Relaxed surfaces of LaPt2Al2 (P4/nmm)

Miller indices refer to the conventional cell with roughly a = 4.4 Å, c = 10.1 Å. A slab's termination, or an adsorbate's site, needn't be the most stable one. Unless it was free, the lattice is the bulk crystal's, which may come from another functional.

A (112) slab with CO added as an adsorbate (16 Al, 1 C, 8 La, 1 O and 16 Pt atoms), relaxed in RPBE with the first 20 atoms held:
42
Lattice="6.2474 0 0 0 12.0895 0 0 0 25.0074" pbc="T T F"
Al 0 0.185 6.611
Pt 0 6.421 6.967
La 3.124 1.304 7.279
Al 1.476 4.371 7.262
Al 4.771 4.371 7.262
La 3.124 7.612 7.347
Pt 1.639 10.591 7.363
Pt 4.609 10.591 7.363
Pt 0 2.398 7.748
Al 0 8.768 7.937
Pt 3.124 4.814 9.126
Al 3.124 10.791 9.381
Al 1.534 2.827 9.841
Al 4.713 2.827 9.841
La 0 5.906 9.872
Pt 1.572 8.838 9.957
Pt 4.675 8.838 9.957
La 0 11.882 9.954
Pt 3.124 0.922 10.593
Al 3.124 6.911 10.572
Pt 0 3.081 11.926
Al 0 9.202 11.943
La 3.123 4.23 12.55
Pt 1.548 7.272 12.549
Pt 4.699 7.272 12.549
La 3.124 10.211 12.597
Al 1.596 1.174 12.667
Al 4.651 1.174 12.667
Al 0 5.317 13.127
Pt 0 11.295 13.396
Al 3.123 7.437 14.563
Pt 3.124 1.558 14.74
Pt 1.537 5.512 15.095
Pt 4.71 5.511 15.094
La 0 2.695 15.217
La 6.246 8.507 15.186
Al 1.719 11.595 15.215
Al 4.528 11.595 15.215
Al 3.123 3.78 15.866
Pt 3.124 9.595 15.943
C 3.123 9.093 17.801
O 3.121 8.835 18.937

A (112) slab with CO added as an adsorbate (16 Al, 1 C, 8 La, 1 O and 16 Pt atoms), relaxed in RPBE with the first 20 atoms held:
42
Lattice="6.2474 0 0 0 12.0895 0 0 0 25.0074" pbc="T T F"
Al 0 0.185 6.611
Pt 0 6.421 6.967
La 3.124 1.304 7.279
Al 1.476 4.371 7.262
Al 4.771 4.371 7.262
La 3.124 7.612 7.347
Pt 1.639 10.591 7.363
Pt 4.609 10.591 7.363
Pt 0 2.398 7.748
Al 0 8.768 7.937
Pt 3.124 4.814 9.126
Al 3.124 10.791 9.381
Al 1.534 2.827 9.841
Al 4.713 2.827 9.841
La 0 5.906 9.872
Pt 1.572 8.838 9.957
Pt 4.675 8.838 9.957
La 0 11.882 9.954
Pt 3.124 0.922 10.593
Al 3.124 6.911 10.572
Pt 0.001 3.086 11.919
Al 0.001 9.197 11.967
La 3.117 4.227 12.545
Pt 1.529 7.258 12.535
Pt 4.701 7.26 12.541
La 3.137 10.202 12.616
Al 1.605 1.184 12.662
Al 4.658 1.176 12.662
Al 6.239 5.308 13.13
Pt 0.015 11.311 13.364
Al 3.099 7.421 14.529
Pt 3.149 1.547 14.74
Pt 1.538 5.485 15.087
Pt 4.683 5.503 15.086
La 6.238 2.682 15.22
Al 1.693 11.637 15.201
Al 4.571 11.586 15.226
La 6.183 8.405 15.338
Pt 3.06 9.603 15.84
Al 3.118 3.755 15.88
C 2.127 8.965 17.408
O 1.132 8.556 17.923

A (112) slab (16 Al, 8 La and 16 Pt atoms), relaxed in RPBE with the first 20 atoms held:
40
Lattice="6.2474 0 0 0 12.0895 0 0 0 25.0074" pbc="T T F"
Al 0 0.185 6.611
Pt 0 6.421 6.967
La 3.124 1.304 7.279
Al 1.476 4.371 7.262
Al 4.771 4.371 7.262
La 3.124 7.612 7.347
Pt 1.639 10.591 7.363
Pt 4.609 10.591 7.363
Pt 0 2.398 7.748
Al 0 8.768 7.937
Pt 3.124 4.814 9.126
Al 3.124 10.791 9.381
Al 1.534 2.827 9.841
Al 4.713 2.827 9.841
La 0 5.906 9.872
Pt 1.572 8.838 9.957
Pt 4.675 8.838 9.957
La 0 11.882 9.954
Pt 3.124 0.922 10.593
Al 3.124 6.911 10.572
Pt 0 3.105 11.916
Al 0 9.197 11.933
La 3.123 4.231 12.549
Pt 1.554 7.273 12.551
Pt 4.693 7.273 12.551
La 3.124 10.205 12.634
Al 1.591 1.198 12.664
Al 4.656 1.199 12.664
Al 0 5.327 13.125
Pt 0 11.302 13.375
Al 3.123 7.345 14.572
Pt 3.124 1.637 14.757
Pt 1.475 5.531 15.148
Pt 4.771 5.531 15.148
La 0 2.726 15.225
La 6.246 8.513 15.153
Al 1.648 11.749 15.235
Al 4.599 11.749 15.234
Pt 3.124 9.699 15.536
Al 3.123 3.854 15.887
